Relaxed structures: P-4m2 InGaSb2(100) [zincblende (110)] on Fd-3m Si(110)

3 cells of InGaSb2(100) on 4 of Si(110), with [011] along [1-10]; the film is strained by −0.2% and −1.8% in the plane and +1.0% along its normal. The learned potential PET-MAD placed the film on the substrate, for up to three pairs of terminations. DFT then relaxed up to 6 Å on each side of the interface, with the rest of the substrate held and the rest of the film rigid, and the same atoms of each slab alone.

The interface (15 Ga, 8 H, 15 In, 30 Sb and 96 Si atoms), relaxed in r2SCAN+rVV10:
164
Lattice="7.6806 0 0 0 10.862 0 0 0 60.48" pbc="T T F"
H 0.008 2.223 7.861
H 3.848 2.223 7.861
H 1.932 4.58 7.861
H 5.772 4.58 7.861
H 0.008 7.654 7.861
H 3.848 7.654 7.861
H 1.932 10.011 7.861
H 5.772 10.011 7.861
Si 1.927 0.02 9.076
Si 5.768 0.02 9.076
Si 0.008 1.355 9.078
Si 3.849 1.355 9.078
Si 1.927 5.451 9.076
Si 5.768 5.451 9.076
Si 0.008 6.786 9.078
Si 3.849 6.786 9.078
Si 0.006 2.723 10.977
Si 3.846 2.723 10.977
Si 1.927 4.077 10.976
Si 5.767 4.077 10.976
Si 0.006 8.154 10.977
Si 3.846 8.154 10.977
Si 1.927 9.508 10.976
Si 5.767 9.508 10.976
Si 1.922 0.004 12.891
Si 5.763 0.004 12.891
Si 0.004 1.359 12.889
Si 3.844 1.359 12.889
Si 1.922 5.435 12.891
Si 5.763 5.435 12.891
Si 0.004 6.79 12.889
Si 3.844 6.79 12.889
Si 0 2.716 14.804
Si 3.84 2.716 14.804
Si 1.92 4.073 14.804
Si 5.76 4.073 14.804
Si 0 8.146 14.804
Si 3.84 8.146 14.804
Si 1.92 9.504 14.804
Si 5.76 9.504 14.804
Si 1.92 0 16.724
Si 5.76 0 16.724
Si 0 1.358 16.724
Si 3.84 1.358 16.724
Si 1.92 5.431 16.724
Si 5.76 5.431 16.724
Si 0 6.789 16.724
Si 3.84 6.789 16.724
Si 0 2.716 18.644
Si 3.84 2.716 18.644
Si 1.92 4.073 18.644
Si 5.76 4.073 18.644
Si 0 8.146 18.644
Si 3.84 8.146 18.644
Si 1.92 9.504 18.644
Si 5.76 9.504 18.644
Si 1.92 0 20.564
Si 5.76 0 20.564
Si 0 1.358 20.564
Si 3.84 1.358 20.564
Si 1.92 5.431 20.564
Si 5.76 5.431 20.564
Si 0 6.789 20.564
Si 3.84 6.789 20.564
Si 0 2.716 22.485
Si 3.84 2.716 22.485
Si 1.92 4.073 22.485
Si 5.76 4.073 22.485
Si 0 8.146 22.485
Si 3.84 8.146 22.485
Si 1.92 9.504 22.485
Si 5.76 9.504 22.485
Si 1.92 0 24.405
Si 5.76 0 24.405
Si 0 1.358 24.405
Si 3.84 1.358 24.405
Si 1.92 5.431 24.405
Si 5.76 5.431 24.405
Si 0 6.789 24.405
Si 3.84 6.789 24.405
Si 0.038 2.791 26.28
Si 3.851 2.764 26.287
Si 3.813 8.114 26.348
Si 1.872 9.447 26.3
Si 5.75 9.44 26.282
Si 1.954 4.15 26.37
Si 5.775 4.113 26.362
Si 7.649 8.069 26.367
Si 5.799 0.061 28.068
Si 3.813 1.298 28.086
Si 0.002 1.389 28.123
Si 1.909 10.83 28.166
Si 3.888 6.839 28.344
Si 5.702 5.364 28.386
Si 1.924 5.461 28.377
Si 7.653 6.756 28.362
Si 3.552 2.392 30.095
Si 7.393 2.649 30.078
Si 1.73 3.875 30.136
Si 0.23 8.296 30.149
Si 4.132 8.425 30.123
Si 6.104 9.799 30.07
Si 2.162 9.654 30.199
Si 5.418 3.882 30.262
Ga 2.483 0.716 31.688
Sb 7.268 0.728 31.832
Ga 4.654 4.755 32.396
Sb 4.563 7.371 32.413
Ga 7.141 7.832 32.359
Sb 2.17 3.9 32.64
Sb 3.251 0.644 34.285
In 5.939 1.441 34.276
In 0.787 5.298 34.549
In 3.399 8.767 34.536
Sb 5.912 4.207 34.618
Sb 0.684 8.065 34.625
Sb 7.208 0.521 36.635
Ga 2.049 1.426 36.628
Sb 2.111 4.1 36.705
Ga 4.587 5.009 36.737
Sb 4.672 7.669 36.739
Ga 7.078 8.753 36.813
Sb 3.231 0.62 38.944
Sb 5.791 4.241 38.944
Sb 0.671 7.862 38.944
In 5.891 1.452 38.95
In 0.77 5.073 38.95
In 3.33 8.694 38.95
Sb 7.251 0.493 41.193
Ga 2.048 1.456 41.187
Sb 2.13 4.114 41.193
Ga 4.609 5.077 41.187
Sb 4.69 7.735 41.193
Ga 7.169 8.698 41.187
Sb 3.231 0.62 43.432
In 5.891 1.452 43.437
Sb 5.791 4.241 43.432
In 0.77 5.073 43.437
Sb 0.671 7.862 43.432
In 3.33 8.694 43.437
Sb 7.251 0.493 45.68
Ga 2.048 1.456 45.675
Sb 2.13 4.114 45.68
Ga 4.609 5.077 45.675
Sb 4.69 7.735 45.68
Ga 7.169 8.698 45.675
Sb 3.231 0.62 47.919
In 5.891 1.452 47.924
Sb 5.791 4.241 47.919
In 0.77 5.073 47.924
Sb 0.671 7.862 47.919
In 3.33 8.694 47.924
Sb 7.288 0.47 50.158
Ga 2.098 1.427 50.219
Sb 2.168 4.091 50.158
Ga 4.658 5.047 50.219
Sb 4.728 7.712 50.158
Ga 7.218 8.668 50.219
In 5.518 1.719 51.886
In 0.398 5.34 51.886
In 2.958 8.961 51.886
Sb 3.034 0.762 52.633
Sb 5.594 4.383 52.633
Sb 0.474 8.004 52.633

The strained slab of P-4m2 InGaSb2(100) [zincblende (110)] alone (15 Ga, 15 In and 30 Sb atoms), relaxed in r2SCAN+rVV10:
60
Lattice="7.6806 0 0 0 10.862 0 0 0 34.56" pbc="T T F"
Sb 7.103 0.593 6.9
Sb 1.982 4.214 6.899
Sb 4.542 7.834 6.899
Ga 1.661 1.725 7.782
Ga 4.222 5.345 7.782
Ga 6.782 8.966 7.783
In 5.918 1.438 9.341
In 0.798 5.058 9.341
In 3.358 8.679 9.341
Sb 3.244 0.611 9.571
Sb 5.805 4.232 9.571
Sb 0.684 7.853 9.571
Sb 7.213 0.514 11.684
Sb 2.092 4.134 11.684
Sb 4.652 7.755 11.684
Ga 2.022 1.469 11.775
Ga 4.583 5.09 11.775
Ga 7.143 8.71 11.776
Sb 3.228 0.617 13.973
In 5.888 1.449 13.979
Sb 5.789 4.237 13.973
In 0.768 5.069 13.979
Sb 0.668 7.858 13.973
In 3.328 8.69 13.979
Sb 7.248 0.49 16.222
Ga 2.046 1.453 16.216
Sb 2.128 4.11 16.222
Ga 4.606 5.073 16.216
Sb 4.688 7.731 16.222
Ga 7.166 8.694 16.216
Sb 3.228 0.617 18.461
In 5.888 1.449 18.466
Sb 5.789 4.237 18.461
In 0.768 5.069 18.466
Sb 0.668 7.858 18.461
In 3.328 8.69 18.466
Sb 7.248 0.49 20.709
Ga 2.046 1.453 20.704
Sb 2.128 4.11 20.709
Ga 4.606 5.073 20.704
Sb 4.688 7.731 20.709
Ga 7.166 8.694 20.704
Sb 3.228 0.617 22.948
Sb 5.789 4.237 22.948
Sb 0.668 7.858 22.948
In 5.888 1.449 22.953
In 0.768 5.069 22.953
In 3.328 8.69 22.953
Sb 7.286 0.466 25.187
Ga 2.096 1.423 25.248
Sb 2.166 4.087 25.187
Ga 4.656 5.043 25.248
Sb 4.726 7.708 25.187
Ga 7.216 8.664 25.248
In 5.515 1.715 26.915
In 0.395 5.336 26.915
In 2.955 8.957 26.915
Sb 3.031 0.758 27.662
Sb 5.592 4.379 27.662
Sb 0.471 8 27.662

The interface (15 Ga, 8 H, 15 In, 30 Sb and 96 Si atoms), relaxed in r2SCAN+rVV10:
164
Lattice="7.6806 0 0 0 10.862 0 0 0 60.48" pbc="T T F"
H 0.008 2.223 7.719
H 3.848 2.223 7.719
H 1.932 4.58 7.719
H 5.772 4.58 7.719
H 0.008 7.654 7.719
H 3.848 7.654 7.719
H 1.932 10.011 7.719
H 5.772 10.011 7.719
Si 1.927 0.02 8.934
Si 5.768 0.02 8.934
Si 0.008 1.355 8.935
Si 3.849 1.355 8.935
Si 1.927 5.451 8.934
Si 5.768 5.451 8.934
Si 0.008 6.786 8.935
Si 3.849 6.786 8.935
Si 0.006 2.723 10.835
Si 3.846 2.723 10.835
Si 1.927 4.077 10.833
Si 5.767 4.077 10.833
Si 0.006 8.154 10.835
Si 3.846 8.154 10.835
Si 1.927 9.508 10.833
Si 5.767 9.508 10.833
Si 1.922 0.004 12.748
Si 5.763 0.004 12.748
Si 0.004 1.359 12.747
Si 3.844 1.359 12.747
Si 1.922 5.435 12.748
Si 5.763 5.435 12.748
Si 0.004 6.79 12.747
Si 3.844 6.79 12.747
Si 0 2.716 14.662
Si 3.84 2.716 14.662
Si 1.92 4.073 14.662
Si 5.76 4.073 14.662
Si 0 8.146 14.662
Si 3.84 8.146 14.662
Si 1.92 9.504 14.662
Si 5.76 9.504 14.662
Si 1.92 0 16.582
Si 5.76 0 16.582
Si 0 1.358 16.582
Si 3.84 1.358 16.582
Si 1.92 5.431 16.582
Si 5.76 5.431 16.582
Si 0 6.789 16.582
Si 3.84 6.789 16.582
Si 0 2.716 18.502
Si 3.84 2.716 18.502
Si 1.92 4.073 18.502
Si 5.76 4.073 18.502
Si 0 8.146 18.502
Si 3.84 8.146 18.502
Si 1.92 9.504 18.502
Si 5.76 9.504 18.502
Si 1.92 0 20.422
Si 5.76 0 20.422
Si 0 1.358 20.422
Si 3.84 1.358 20.422
Si 1.92 5.431 20.422
Si 5.76 5.431 20.422
Si 0 6.789 20.422
Si 3.84 6.789 20.422
Si 0 2.716 22.342
Si 3.84 2.716 22.342
Si 1.92 4.073 22.342
Si 5.76 4.073 22.342
Si 0 8.146 22.342
Si 3.84 8.146 22.342
Si 1.92 9.504 22.342
Si 5.76 9.504 22.342
Si 1.92 0 24.262
Si 5.76 0 24.262
Si 0 1.358 24.262
Si 3.84 1.358 24.262
Si 1.92 5.431 24.262
Si 5.76 5.431 24.262
Si 0 6.789 24.262
Si 3.84 6.789 24.262
Si 1.897 4.01 26.146
Si 5.746 4.003 26.147
Si 3.845 8.219 26.121
Si 3.82 2.652 26.24
Si 7.666 2.651 26.209
Si 0.031 8.209 26.162
Si 1.94 9.584 26.246
Si 5.778 9.551 26.21
Si 5.756 5.49 27.932
Si 3.807 6.769 27.911
Si 1.929 5.411 27.989
Si 0 6.774 27.999
Si 0 1.346 28.194
Si 5.751 10.819 28.214
Si 3.879 1.374 28.275
Si 1.913 10.857 28.294
Si 0.145 2.94 29.925
Si 5.957 4.37 29.943
Si 3.694 7.909 29.9
Si 2.087 4.26 30.015
Si 7.455 7.939 30.018
Si 5.57 9.316 30.042
Si 4.03 2.977 30.074
Si 1.757 9.246 30.08
In 2.658 6.221 31.694
Sb 7.065 5.984 31.857
In 4.777 10.171 32.334
In 7.276 2.49 32.361
Sb 4.5 2.077 32.473
Sb 2.148 9.175 32.64
Ga 5.928 6.689 34.296
Sb 3.447 5.724 34.371
Ga 3.398 3.115 34.633
Sb 6.132 9.325 34.578
Ga 0.89 10.331 34.626
Sb 0.953 2.109 34.703
Sb 7.085 5.89 36.652
In 2.104 6.629 36.698
Sb 4.579 2.174 36.793
In 7.181 3.132 36.838
Sb 2.038 9.417 36.81
In 4.683 10.247 36.755
Sb 0.916 2.088 38.994
Ga 3.395 3.051 38.988
Sb 3.476 5.709 38.994
Ga 5.955 6.672 38.988
Sb 6.037 9.329 38.994
Ga 0.834 10.292 38.988
Sb 4.577 2.215 41.233
In 7.237 3.047 41.238
Sb 7.137 5.836 41.233
In 2.116 6.668 41.238
Sb 2.017 9.456 41.233
In 4.677 10.288 41.238
Sb 0.916 2.088 43.481
Ga 3.395 3.051 43.476
Sb 3.476 5.709 43.481
Ga 5.955 6.672 43.476
Sb 6.037 9.329 43.481
Ga 0.834 10.292 43.476
Sb 4.577 2.215 45.72
In 7.237 3.047 45.725
Sb 7.137 5.836 45.72
In 2.116 6.668 45.725
Sb 2.017 9.456 45.72
In 4.677 10.288 45.725
Sb 0.916 2.088 47.968
Ga 3.395 3.051 47.963
Sb 3.476 5.709 47.968
Ga 5.955 6.672 47.963
Sb 6.037 9.329 47.968
Ga 0.834 10.292 47.963
Sb 4.618 2.188 50.145
Sb 7.179 5.809 50.145
Sb 2.058 9.43 50.145
In 7.303 3.007 50.321
In 2.182 6.628 50.321
In 4.742 10.248 50.321
Ga 3.025 3.308 51.905
Ga 5.586 6.928 51.905
Ga 0.465 10.549 51.905
Sb 0.788 2.177 52.783
Sb 3.349 5.798 52.783
Sb 5.909 9.418 52.783

The strained slab of P-4m2 InGaSb2(100) [zincblende (110)] alone (15 Ga, 15 In and 30 Sb atoms), relaxed in r2SCAN+rVV10:
60
Lattice="7.6806 0 0 0 10.862 0 0 0 34.56" pbc="T T F"
Sb 4.374 2.328 6.911
Sb 6.934 5.949 6.911
Sb 1.814 9.569 6.911
In 6.876 3.274 7.635
In 1.756 6.894 7.635
In 4.316 10.515 7.635
Ga 3.446 2.99 9.319
Ga 6.006 6.611 9.319
Ga 0.886 10.231 9.319
Sb 0.95 2.037 9.386
Sb 3.511 5.658 9.386
Sb 6.071 9.279 9.387
Sb 4.571 2.184 11.61
In 7.244 3.012 11.627
Sb 7.132 5.805 11.61
In 2.123 6.632 11.627
Sb 2.011 9.426 11.61
In 4.683 10.253 11.627
Sb 0.924 2.046 13.865
Ga 3.402 3.009 13.859
Sb 3.484 5.667 13.865
Ga 5.962 6.63 13.859
Sb 6.044 9.288 13.865
Ga 0.842 10.251 13.859
Sb 4.584 2.173 16.104
In 7.244 3.005 16.109
Sb 7.144 5.794 16.104
In 2.124 6.626 16.109
Sb 2.024 9.415 16.104
In 4.684 10.247 16.109
Ga 3.402 3.009 18.347
Ga 5.962 6.63 18.347
Ga 0.842 10.251 18.347
Sb 0.924 2.046 18.352
Sb 3.484 5.667 18.352
Sb 6.044 9.288 18.352
Sb 4.584 2.173 20.591
In 7.244 3.005 20.596
Sb 7.144 5.794 20.591
In 2.124 6.626 20.596
Sb 2.024 9.415 20.591
In 4.684 10.247 20.596
Sb 0.924 2.046 22.839
Ga 3.402 3.009 22.834
Sb 3.484 5.667 22.839
Ga 5.962 6.63 22.834
Sb 6.044 9.288 22.839
Ga 0.842 10.251 22.834
Sb 4.626 2.147 25.017
Sb 7.186 5.767 25.017
Sb 2.065 9.388 25.017
In 7.31 2.965 25.192
In 2.19 6.586 25.192
In 4.75 10.207 25.192
Ga 3.033 3.266 26.776
Ga 5.593 6.887 26.776
Ga 0.473 10.507 26.776
Sb 0.796 2.135 27.654
Sb 3.356 5.756 27.654
Sb 5.916 9.377 27.654
